Relaxed structures: amorphous SiO2/HfO2 with an oxide layer of 75% Cs and 25% Rb

Each slab has the added oxide between SiO2 below and HfO2 above. Learned potentials melted, quenched and relaxed it. DFT then relaxed only its middle, for up to 12 steps.

A slab (Cs6Hf24O100Rb2Si24), relaxed in r2SCAN:
156
Lattice="10.5 0 0 0 10.5 0 0 0 30" pbc="T T F"
O 8.064 9.692 5.053
O 6.904 7.275 5.294
O 8.141 2.042 5.494
O 1.685 6.778 5.564
O 9.667 7.594 5.569
O 1.143 9.414 5.558
O 4.306 6.373 5.691
Si 8.178 8.204 5.758
O 1.596 1.596 5.872
O 2.412 4.269 5.932
Si 8.206 0.493 6.048
Si 0.683 7.931 6.092
O 10.346 3.455 6.247
Si 2.838 5.842 6.218
Si 5.647 7.048 6.347
Si 0.858 0.258 6.44
Si 1.409 3.101 6.505
O 9.749 0.4 6.562
Si 8.802 3.103 6.571
O 8.108 4.556 6.746
O 6.993 0.261 7.143
O 5.395 8.51 7.076
O 7.948 8.412 7.379
O 6.148 6.028 7.495
O 0.767 7.976 7.722
O 2.857 6.079 7.812
Si 6.639 9.309 7.811
O 8.52 2.298 7.968
O 1.36 10.481 7.963
O 1.627 2.932 8.092
Si 7.375 5.182 8.063
Si 0.899 9.18 8.813
O 6.852 3.969 8.997
O 8.388 5.946 9.091
Si 3.23 5.691 9.324
Si 7.825 2.74 9.395
O 6.49 9.233 9.392
O 3.377 4.097 9.548
Si 2.111 3.078 9.634
O 10.047 9.577 9.602
O 4.672 6.266 9.822
O 2.063 8.894 9.916
O 7.01 1.608 10.172
O 1.901 6.184 10.151
O 2.52 1.768 10.447
O 8.76 3.596 10.445
O 0.948 3.818 10.516
Si 8.474 5.212 10.549
Si 6.799 8.923 10.946
Si 0.945 5.306 11.133
Si 5.508 6.205 11.219
O 8.362 8.564 11.23
Si 9.672 9.555 11.178
O 7.003 5.449 11.303
O 9.849 5.757 11.285
O 5.917 7.723 11.547
Si 2.104 9.02 11.54
Si 6.31 1.271 11.624
O 4.803 1.805 11.723
O 6.224 10.171 11.748
O 9.257 0.45 11.834
Si 3.176 1.452 11.949
O 0.502 8.994 11.97
O 2.923 10.314 12.025
O 4.423 5.704 12.324
O 2.822 7.792 12.298
O 1.645 5.454 12.594
O 7.253 1.754 12.857
Si 3.004 6.338 13.019
O 2.71 2.179 13.252
Si 8.572 0.719 13.356
Cs 8.9 4.099 13.876
O 7.989 9.874 13.967
O 9.503 1.55 14.314
Rb 4.834 3.79 14.282
Cs 9.628 7.683 14.293
O 3.184 6.341 14.57
Cs 5.615 8.31 14.566
O 6.783 5.6 15.386
Cs 1.383 0.594 15.755
Cs 1.312 4.609 16.028
Cs 7.087 1.161 16.241
O 9.17 6.653 16.832
O 8.74 3.774 17.07
Hf 7.617 5.364 17.084
Rb 4.2 7.011 17.626
O 5.884 4.748 18.337
O 2.933 4.781 18.366
O 2.936 9.229 18.375
O 3.053 1.772 18.522
O 0.336 8.86 18.542
O 5.723 9.286 18.451
O 8.349 1.5 18.641
O 0.321 1.654 18.631
O 5.567 1.766 18.65
O 0.214 5.136 18.677
Hf 9.762 7.08 18.716
Hf 9.577 3.285 18.904
Hf 4.22 0.078 19.025
Hf 4.213 3.419 19.005
O 8.389 8.617 19.012
O 8.097 5.997 19.126
Hf 9.489 10.392 19.231
Hf 1.811 8.732 20.045
Hf 1.735 5.236 20.078
O 2.734 6.972 20.068
Hf 6.715 8.86 20.117
Hf 6.936 1.725 20.165
Hf 1.698 1.752 20.193
O 8.032 3.506 20.184
Hf 6.692 5.167 20.205
O 2.848 0.034 20.535
O 2.859 3.46 20.517
O 8.021 0.002 20.594
O 0.305 3.4 20.609
O 0.233 7.017 20.57
O 5.869 7.012 20.572
O 0.322 0.002 20.667
O 5.509 0.031 20.671
O 5.505 3.48 20.654
O 1.469 1.746 22.296
O 6.725 1.742 22.304
O 1.474 5.241 22.295
O 6.724 5.235 22.3
O 1.469 8.739 22.295
O 6.719 8.745 22.302
O 4.195 1.741 22.489
O 9.445 1.746 22.5
O 4.197 5.242 22.497
O 9.446 5.245 22.492
O 4.193 8.744 22.497
O 9.439 8.742 22.487
Hf 0.06 3.496 22.781
Hf 5.311 3.491 22.783
Hf 0.059 6.995 22.777
Hf 5.307 6.993 22.783
Hf 0.055 10.492 22.775
Hf 5.31 10.494 22.787
Hf 2.721 1.741 23.879
Hf 7.973 1.743 23.89
Hf 2.721 5.241 23.883
Hf 7.975 5.242 23.885
Hf 2.719 8.741 23.882
Hf 7.973 8.741 23.884
O 1.422 10.492 24.248
O 1.424 3.497 24.258
O 3.866 3.487 24.302
O 6.676 3.491 24.262
O 9.119 3.497 24.308
O 1.426 6.994 24.252
O 3.867 6.991 24.308
O 6.678 6.991 24.254
O 9.12 6.994 24.305
O 3.864 10.496 24.308
O 6.675 10.496 24.263
O 9.117 10.487 24.303

A slab (Cs6Hf24O100Rb2Si24), relaxed in r2SCAN:
156
Lattice="10.5 0 0 0 10.5 0 0 0 30" pbc="T T F"
O 5.563 3.87 5.14
O 8.309 4.967 5.154
O 2.836 3.386 5.375
O 0.028 6.51 5.414
O 0.514 9.245 5.53
O 0.252 3.848 5.638
O 1.137 1.319 5.832
Si 7.028 4.199 5.842
Si 9.777 5.136 5.876
O 6.629 0.207 6.035
Si 4.324 3.213 6.016
O 9.182 0.542 6.053
O 4.456 1.588 6.145
O 7.637 2.713 6.05
Si 1.472 2.885 6.111
Si 0.607 7.782 6.244
O 4.326 9.26 6.194
Si 0.201 0.11 6.365
Si 5.103 0.162 6.587
Si 7.81 1.194 6.55
O 2.194 7.564 6.562
O 6.644 5.121 7.137
Si 3.623 8.075 7.133
O 4.559 6.758 7.346
O 4.365 4.037 7.439
O 9.522 5.233 7.463
O 10.154 7.907 7.567
O 1.792 2.909 7.702
Si 5.218 5.362 7.905
O 0.399 10.289 7.986
O 5.194 0.178 8.194
O 7.838 1.337 8.152
O 3.38 8.829 8.558
Si 10.381 8.952 8.799
Si 9.503 4.606 8.957
O 0.043 3.465 9.245
O 8.031 3.9 9.237
Si 4.54 9.704 9.303
Si 7.554 2.334 9.378
Si 1.735 3.101 9.372
O 5.323 5.349 9.503
O 3.417 2.664 9.621
O 6.001 2.224 9.816
O 0.88 8.141 9.801
O 9.111 9.322 9.758
O 2.076 4.681 9.896
O 9.767 5.899 10.022
O 5.514 8.648 10.024
O 4.096 0.276 10.425
Si 4.517 1.868 10.419
O 8.5 1.652 10.476
O 1.35 2.088 10.739
Si 0.208 7.006 10.759
Si 5.375 5.387 11.106
Si 2.307 5.076 11.421
Si 8.869 9.201 11.37
O 6.233 6.674 11.537
Si 5.882 8.277 11.581
O 3.869 5.425 11.738
O 1.387 6.42 11.698
O 6.239 4.175 11.78
O 9.765 7.882 11.812
O 7.36 8.963 11.806
Si 8.79 1.575 12.024
O 4.728 2.122 12.055
O 9.315 0.022 12.242
Si 1.082 2.485 12.295
Cs 2.23 9.597 12.316
O 9.898 2.652 12.504
O 1.725 4.006 12.487
Rb 8.536 5.35 12.604
Si 6.017 2.85 12.724
O 4.88 8.654 12.717
O 7.384 1.924 12.781
O 1.529 1.519 13.448
O 5.832 3.295 14.254
O 6.909 6.213 14.751
Cs 3.506 6.969 14.99
Cs 6.616 9.24 15.052
Cs 3.31 2.274 15.624
Cs 9.982 2.289 15.734
Hf 6.39 4.663 15.655
Cs 9.762 6.538 15.858
O 1.151 4.463 16.629
O 4.661 4.814 16.57
O 4.18 9.343 16.614
O 7.945 4.183 16.772
Rb 1.193 9.601 17.315
O 9.367 8.252 18.116
O 9.525 0.604 18.221
O 3.07 0.741 18.289
O 6.442 0.702 18.283
O 2.815 6.197 18.343
O 6.449 8.679 18.339
Hf 4.718 9.965 18.312
O 6.383 6.046 18.362
Hf 1.279 4.69 18.491
Hf 4.544 4.973 18.56
O 9.815 5.532 18.584
Hf 7.91 4.666 18.757
Hf 8.125 9.69 18.774
O 3.148 3.63 19.071
O 5.974 3.588 19.061
O 0.787 2.854 19.178
O 8.345 2.994 19.734
O 1.061 8.33 19.727
O 4.333 8.518 19.735
Hf 2.686 1.806 19.848
Hf 9.888 1.634 19.868
Hf 6.472 1.872 19.909
Hf 9.845 7.217 19.851
Hf 6.31 7.361 19.923
Hf 2.696 7.323 20.029
O 8.118 8.412 20.325
O 8.064 0.55 20.424
O 4.627 0.99 20.358
O 1.125 5.86 20.431
O 7.978 5.914 20.407
O 4.625 5.997 20.394
O 1.101 0.658 20.457
O 2.83 1.854 22.057
O 6.335 1.851 22.056
O 9.834 1.855 22.057
O 2.839 7.104 22.07
O 6.338 7.103 22.07
O 9.841 7.108 22.076
O 2.834 4.577 22.261
O 6.337 4.576 22.259
O 9.837 4.581 22.265
O 2.839 9.824 22.254
O 6.337 9.822 22.254
O 9.838 9.827 22.262
Hf 1.089 0.443 22.538
Hf 4.588 0.441 22.536
Hf 8.086 0.44 22.54
Hf 1.087 5.695 22.558
Hf 4.587 5.692 22.55
Hf 8.087 5.695 22.555
Hf 2.834 3.102 23.645
Hf 6.335 3.102 23.643
Hf 9.834 3.102 23.646
Hf 2.84 8.358 23.652
Hf 6.338 8.356 23.653
Hf 9.84 8.359 23.658
O 1.082 1.808 24.013
O 4.585 1.809 24.008
O 8.084 1.808 24.013
O 1.095 7.062 24.033
O 4.59 7.061 24.025
O 8.088 7.061 24.03
O 1.085 4.249 24.079
O 4.585 4.25 24.074
O 8.084 4.249 24.078
O 1.092 9.505 24.072
O 4.588 9.506 24.073
O 8.086 9.504 24.074

A slab (Cs6Hf24O100Rb2Si24), relaxed in r2SCAN:
156
Lattice="10.5 0 0 0 10.5 0 0 0 30" pbc="T T F"
O 8.124 0.929 5.154
O 7.974 6.078 5.298
O 0.269 1.223 5.426
O 9.106 3.44 5.354
O 7.489 8.835 5.371
O 5.513 0.102 5.467
Si 9.298 1.867 5.792
Si 7.098 10.354 5.816
O 2.879 0.58 5.966
O 4.642 2.486 6.059
Si 8.251 4.642 6.076
O 5.643 7.14 6.091
Si 7.268 7.373 6.051
O 1.047 9.253 6.231
Si 1.318 0.357 6.346
O 6.774 4.021 6.276
O 4.247 4.987 6.313
Si 4.408 0.924 6.35
O 2.831 7.26 6.41
Si 5.257 3.793 6.745
Si 4.265 6.544 6.733
Si 1.547 7.996 7.137
O 7.22 0.104 7.428
O 9.171 1.807 7.412
O 0.276 7.023 7.419
O 9.016 5.047 7.466
O 8.074 7.434 7.485
O 4.71 0.629 7.94
O 1.049 0.831 7.883
Si 9.333 6.546 8.04
O 5.75 8.758 8.244
O 5.366 3.629 8.358
O 4.401 6.579 8.355
O 2.059 8.61 8.544
Si 6.03 10.327 8.481
Si 10.263 1.562 8.565
O 2.837 3.448 8.918
Si 5.143 7.66 9.288
O 0.309 2.82 9.396
O 9.457 0.593 9.58
Si 4.299 3.695 9.595
O 9.299 6.54 9.655
O 6.759 0.12 9.899
Cs 7.876 3.236 9.921
O 2.091 6.635 9.902
Si 2.47 8.199 10.016
Si 1.717 3.157 10.107
O 4.072 8.417 10.235
O 6.151 6.862 10.265
O 3.988 5.027 10.535
O 4.76 2.51 10.591
Si 8.302 10.488 10.62
O 8.625 8.87 10.661
O 1.409 4.465 11.01
Si 2.531 5.625 11.069
Si 9.089 7.386 11.06
O 2.312 2.128 11.205
O 1.733 8.862 11.27
Si 6.434 6.135 11.693
O 6.454 4.496 11.796
O 8.334 0.739 11.985
Si 3.83 2.22 11.957
O 7.937 6.671 11.993
O 10.382 7.231 11.985
O 2.388 6.511 12.419
Si 1.327 7.826 12.524
O 4.061 0.978 12.843
O 4.025 3.67 12.789
O 5.341 6.217 12.915
Rb 0.616 0.628 13.211
Si 5.406 4.479 13.166
Cs 5.721 9.437 13.517
Rb 8.965 4.111 13.928
O 1.293 8.527 13.896
O 6.117 4.072 14.484
O 0.167 2.263 15.326
Cs 3.52 1.545 15.864
Cs 7.636 1.414 15.969
Cs 1.198 6.718 16.08
Cs 5.884 6.673 16.222
Si 0.28 3.214 16.594
O 9.534 4.31 16.614
O 5.714 9.622 16.575
O 1.79 3.865 16.77
O 0 2.621 18.127
O 7.318 2.946 18.449
O 3.729 8.181 18.369
O 7.634 8.169 18.367
O 3.812 0.198 18.531
O 4.096 2.952 18.457
O 7.344 5.443 18.522
O 4.03 5.46 18.48
O 0.442 8.113 18.484
Hf 5.671 9.498 18.483
O 0.444 0.082 18.564
O 7.542 0.186 18.556
Hf 2.359 4.232 18.722
Hf 9.079 4.205 18.729
O 0.484 5.259 18.699
Hf 5.704 4.134 19.021
Hf 9.204 9.347 18.965
Hf 2.162 9.38 18.994
Hf 0.358 1.562 19.966
Hf 3.946 1.553 20.02
Hf 7.417 1.569 20.037
O 2.079 2.698 19.985
Hf 3.942 6.886 19.998
Hf 7.436 6.877 19.995
O 5.686 7.971 20.005
Hf 0.441 6.752 20.065
O 9.177 2.754 20.219
O 5.663 0.251 20.387
O 5.689 2.753 20.436
O 9.136 5.478 20.433
O 2.172 7.985 20.407
O 9.204 7.986 20.399
O 2.178 0.234 20.523
O 9.189 0.214 20.509
O 2.276 5.467 20.456
O 5.672 5.495 20.527
O 0.43 1.372 22.158
O 3.93 1.379 22.155
O 7.43 1.379 22.157
O 0.434 6.622 22.162
O 3.931 6.631 22.16
O 7.43 6.632 22.162
O 0.431 9.346 22.343
O 0.432 4.096 22.352
O 3.931 4.104 22.355
O 7.434 4.106 22.35
O 3.932 9.353 22.357
O 7.43 9.353 22.355
Hf 2.181 5.218 22.645
Hf 5.683 5.222 22.64
Hf 9.185 5.22 22.644
Hf 2.18 10.466 22.636
Hf 5.681 10.47 22.642
Hf 9.182 10.469 22.638
Hf 0.43 2.629 23.743
Hf 3.93 2.631 23.741
Hf 7.431 2.635 23.739
Hf 0.431 7.884 23.741
Hf 3.93 7.881 23.746
Hf 7.431 7.885 23.746
O 2.18 1.337 24.108
O 5.678 1.341 24.112
O 9.18 1.339 24.11
O 2.184 6.589 24.116
O 5.679 6.591 24.114
O 9.181 6.591 24.115
O 2.179 3.778 24.173
O 5.683 3.782 24.165
O 9.181 3.781 24.17
O 2.176 9.031 24.168
O 5.681 9.033 24.174
O 9.185 9.033 24.166

A slab (Cs6Hf24O100Rb2Si24), relaxed in r2SCAN:
156
Lattice="10.5 0 0 0 10.5 0 0 0 30" pbc="T T F"
O 4.651 5.591 5.134
O 7.371 4.934 5.162
O 6.246 7.569 5.348
O 1.428 1.684 5.409
O 9.384 2.866 5.403
O 2.756 3.813 5.37
O 9.777 0.232 5.673
Si 6.162 5.963 5.651
O 4.251 1.66 5.835
Si 10.389 1.69 5.977
O 6.855 2.518 6.013
Si 8.045 3.649 5.99
Si 3.29 5.213 5.952
O 2.093 6.323 5.965
O 6.211 10.37 5.974
Si 2.782 2.344 6.058
O 8.3 8.687 6.122
O 0.492 8.458 6.312
Si 6.706 8.83 6.294
Si 5.757 1.38 6.449
Si 9.676 9.382 6.557
Si 1.117 7.121 7.003
O 6.214 5.723 7.256
O 8.59 4.231 7.43
O 3.717 4.89 7.482
O 10.267 6.33 7.489
O 10.495 1.789 7.609
O 2.528 2.356 7.676
O 6.161 8.542 7.791
O 5.701 1.542 8.062
O 9.468 9.701 8.128
O 0.676 4.146 8.294
Si 9.78 4.975 8.255
Si 5.046 5.304 8.288
O 2.06 7.514 8.274
Si 1.121 2.605 8.45
O 3.897 9.061 8.84
Rb 8.015 7.13 9.043
O 5.252 3.923 9.097
Si 5.226 8.262 9.113
O 4.988 6.632 9.23
Si 5.088 2.291 9.368
Si 2.424 8.673 9.372
O 1.783 10.172 9.445
O 3.77 1.454 9.665
O 9.304 5.052 9.793
Si 9.644 9.765 9.791
O 1.436 2.227 9.945
O 10.463 8.405 10.248
O 9.958 0.757 10.342
Si 2.396 0.943 10.365
O 8.174 9.425 10.372
O 5.788 8.798 10.514
O 5.73 2.241 10.838
O 8.195 2.653 10.836
O 2.39 7.941 10.818
O 0.723 5.945 11.24
Si 9.978 4.898 11.31
Si 9.536 1.939 11.411
Si 0.873 7.608 11.455
Si 7.112 8.899 11.485
O 10.437 3.342 11.621
Si 6.861 2.993 11.705
O 6.58 4.596 11.822
O 2.455 0.785 11.908
O 7.356 7.33 11.854
Cs 3.117 3.701 12.399
O 8.932 5.369 12.418
O 7.046 10.004 12.641
Si 7.363 5.845 12.68
O 9.219 1.157 12.779
O 0.686 8.067 12.917
O 6.883 2.183 13.105
Si 7.748 0.806 13.503
Rb 2.903 9.344 13.627
O 6.84 5.982 14.124
O 7.838 0.493 15.01
Cs 8.678 8.119 15.523
Cs 5.543 0.309 16.98
Cs 6.174 5.783 17.095
Cs 1.275 5.973 17.061
Cs 10.076 0.597 17.18
O 0.1 8.344 17.613
O 6.794 8.47 17.622
O 5.03 7.16 19.436
O 8.676 7.159 19.39
O 1.654 1.968 19.459
O 5.216 1.954 19.455
O 8.695 1.955 19.472
O 1.668 4.423 19.512
O 5.202 4.401 19.535
O 8.683 4.411 19.543
O 1.864 7.152 19.452
Hf 6.972 8.405 19.545
Hf 10.443 8.369 19.547
O 1.79 9.687 19.543
O 8.735 9.718 19.474
O 5.074 9.699 19.55
Hf 3.433 3.109 19.966
Hf 6.957 3.123 20.006
Hf 10.428 3.142 20.009
Hf 3.443 8.378 20.008
Hf 1.659 0.505 21.04
Hf 8.699 0.471 21.042
Hf 1.695 5.834 21.039
Hf 5.189 5.843 21.027
Hf 8.68 5.88 20.991
Hf 5.216 0.514 21.053
O 6.909 6.921 21.148
O 10.465 6.911 21.133
O 3.439 1.675 21.304
O 10.432 1.7 21.349
O 6.951 1.698 21.353
O 3.444 6.944 21.44
O 6.944 9.694 21.429
O 3.428 4.398 21.49
O 6.932 4.418 21.521
O 10.456 4.42 21.526
O 10.452 9.689 21.452
O 3.44 9.686 21.564
O 1.692 0.324 23.186
O 5.187 0.323 23.18
O 8.696 0.326 23.178
O 1.693 5.573 23.183
O 5.19 5.574 23.183
O 8.693 5.576 23.18
O 1.691 3.051 23.376
O 5.188 3.052 23.372
O 8.69 3.054 23.373
O 1.693 8.299 23.374
O 5.189 8.302 23.378
O 8.692 8.306 23.374
Hf 3.439 4.171 23.668
Hf 6.939 4.171 23.666
Hf 10.44 4.17 23.666
Hf 3.44 9.42 23.672
Hf 6.94 9.419 23.665
Hf 10.444 9.422 23.667
Hf 1.69 1.586 24.768
Hf 5.188 1.585 24.761
Hf 8.69 1.584 24.761
Hf 1.691 6.835 24.766
Hf 5.19 6.834 24.767
Hf 8.691 6.838 24.762
O 3.441 0.297 25.14
O 6.941 0.296 25.131
O 10.441 0.296 25.138
O 3.44 5.546 25.138
O 6.942 5.546 25.134
O 10.441 5.547 25.134
O 3.44 2.738 25.194
O 6.937 2.735 25.187
O 10.438 2.737 25.192
O 3.439 7.987 25.198
O 6.941 7.987 25.191
O 10.441 7.989 25.192

A slab (Cs6Hf24O100Rb2Si24), relaxed in r2SCAN:
156
Lattice="10.5 0 0 0 10.5 0 0 0 31" pbc="T T F"
O 0.847 8.879 5.447
O 0.932 1.259 5.663
O 0.265 6.257 5.774
O 2.784 7.264 5.79
Si 1.23 7.497 6.218
Si 0.783 10.255 6.298
O 1.045 3.868 6.368
O 8.918 4.305 6.436
O 5.348 8.243 6.4
O 4.71 5.647 6.527
Si 4.135 7.156 6.646
Si 10.377 4.962 6.681
Si 1.398 2.364 6.792
O 9.794 10.191 6.895
O 8.168 1.87 7.018
O 2.973 2.084 7.093
O 4.761 0.127 7.184
O 6.418 3.913 7.214
O 2.071 10.156 7.317
Si 7.937 3.423 7.391
O 7.31 9.97 7.399
Si 5.804 9.42 7.468
Si 8.584 0.428 7.642
Si 3.33 0.616 7.723
Si 5.347 4.935 7.843
O 1.03 7.616 7.847
O 0.608 2.029 8.173
O 10.328 5.417 8.243
O 3.703 7.353 8.205
O 4.253 4.157 8.752
O 5.888 6.121 8.865
O 8.192 3.64 8.965
Si 0.256 6.779 9.012
O 5.713 8.797 8.971
O 9.165 0.664 9.164
O 3.46 0.611 9.331
Si 4.938 7.411 9.262
Si 0.003 1.525 9.558
O 9.429 7.438 9.729
O 1.243 6.341 10.238
O 1.109 0.707 10.372
Si 4.041 3.836 10.351
O 10.122 2.777 10.494
Si 8.754 3.631 10.478
O 2.866 2.759 10.561
Si 2.705 1.11 10.697
O 4.374 7.601 10.736
O 9.03 5.147 10.93
O 5.465 3.407 10.959
Si 8.947 6.744 11.148
O 3.645 5.162 11.218
O 7.828 2.892 11.568
O 7.459 7.095 11.675
Cs 6.185 10.278 11.732
Si 1.097 6.276 11.858
Si 3.887 6.598 11.899
O 3.132 0.491 12.059
O 10.191 7.058 12.199
Si 6.414 3.345 12.3
O 2.418 7.027 12.484
O 0.998 4.82 12.574
Rb 0.121 0.472 12.893
O 6.776 4.839 12.904
Si 6.671 6.439 13.004
O 5.053 6.739 12.998
O 5.931 2.349 13.393
O 8.531 9.437 13.527
Si 0.597 4.304 14.069
O 0.189 2.815 14.203
O 7.346 7.088 14.295
Si 7.649 8.753 14.66
Cs 4.05 0.702 14.879
Rb 0.612 8.032 14.875
O 6.274 9.442 15.045
Cs 8.002 1.763 15.217
O 0.659 5.354 15.222
O 8.664 8.528 15.97
Si 9.026 9.132 17.445
O 8.482 0.173 17.572
Cs 8.489 5.378 17.571
O 0.154 8.899 17.636
Cs 5.433 8.008 17.8
O 2.856 10.01 18.025
Cs 1.537 4.056 18.166
O 8.292 8.127 18.478
O 6.688 3.023 18.595
O 5.602 0.281 18.929
Hf 1.768 8.596 18.91
Hf 7.417 1.111 19.138
O 2.652 6.824 19.186
Hf 3.762 0.534 19.567
O 1.694 1.636 19.936
O 9.16 2.31 19.931
O 3.935 2.622 19.889
O 10.028 6.507 19.946
Hf 5.659 3.568 20.218
O 5.159 5.617 20.213
O 8.614 10.226 20.161
Hf 8.923 8.235 20.445
O 3.182 9.248 20.367
O 0.555 9.329 20.421
Hf 10.4 0.812 20.626
O 6.656 1.902 20.957
O 7.187 7.566 21.013
Hf 3.25 6.086 21.07
O 1.785 4.634 21.158
O 7.012 4.399 21.57
Hf 2.685 2.519 21.661
Hf 0.205 5.952 21.693
O 3.773 0.777 21.814
Hf 8.3 2.763 21.774
O 1.798 7.363 21.812
Hf 6.242 6.225 21.94
Hf 2.1 9.484 21.986
O 4.156 4.111 22.121
O 1.27 0.791 22.205
O 9.649 4.266 22.218
O 4.507 7.305 22.186
O 9.307 1.068 22.256
O 9.648 7.617 22.261
O 2.892 2.477 23.844
O 8.139 2.475 23.84
O 2.887 5.968 23.846
O 8.137 5.968 23.847
O 2.891 9.467 23.847
O 8.139 9.465 23.846
O 0.165 2.471 24.04
O 5.416 2.47 24.036
O 0.163 5.97 24.049
O 5.414 5.969 24.043
O 0.165 9.468 24.043
O 5.415 9.469 24.04
Hf 4.303 0.72 24.329
Hf 9.553 0.72 24.327
Hf 4.299 4.219 24.328
Hf 9.55 4.22 24.333
Hf 4.3 7.717 24.33
Hf 9.55 7.719 24.336
Hf 1.637 2.47 25.428
Hf 6.887 2.47 25.424
Hf 1.636 5.968 25.432
Hf 6.885 5.968 25.431
Hf 1.636 9.468 25.431
Hf 6.885 9.468 25.428
O 2.93 0.722 25.799
O 8.179 0.722 25.794
O 2.928 4.219 25.802
O 8.179 4.218 25.804
O 2.927 7.718 25.801
O 8.177 7.719 25.806
O 0.49 0.72 25.854
O 5.74 0.721 25.854
O 0.487 4.218 25.86
O 5.737 4.218 25.854
O 0.487 7.721 25.863
O 5.737 7.72 25.856
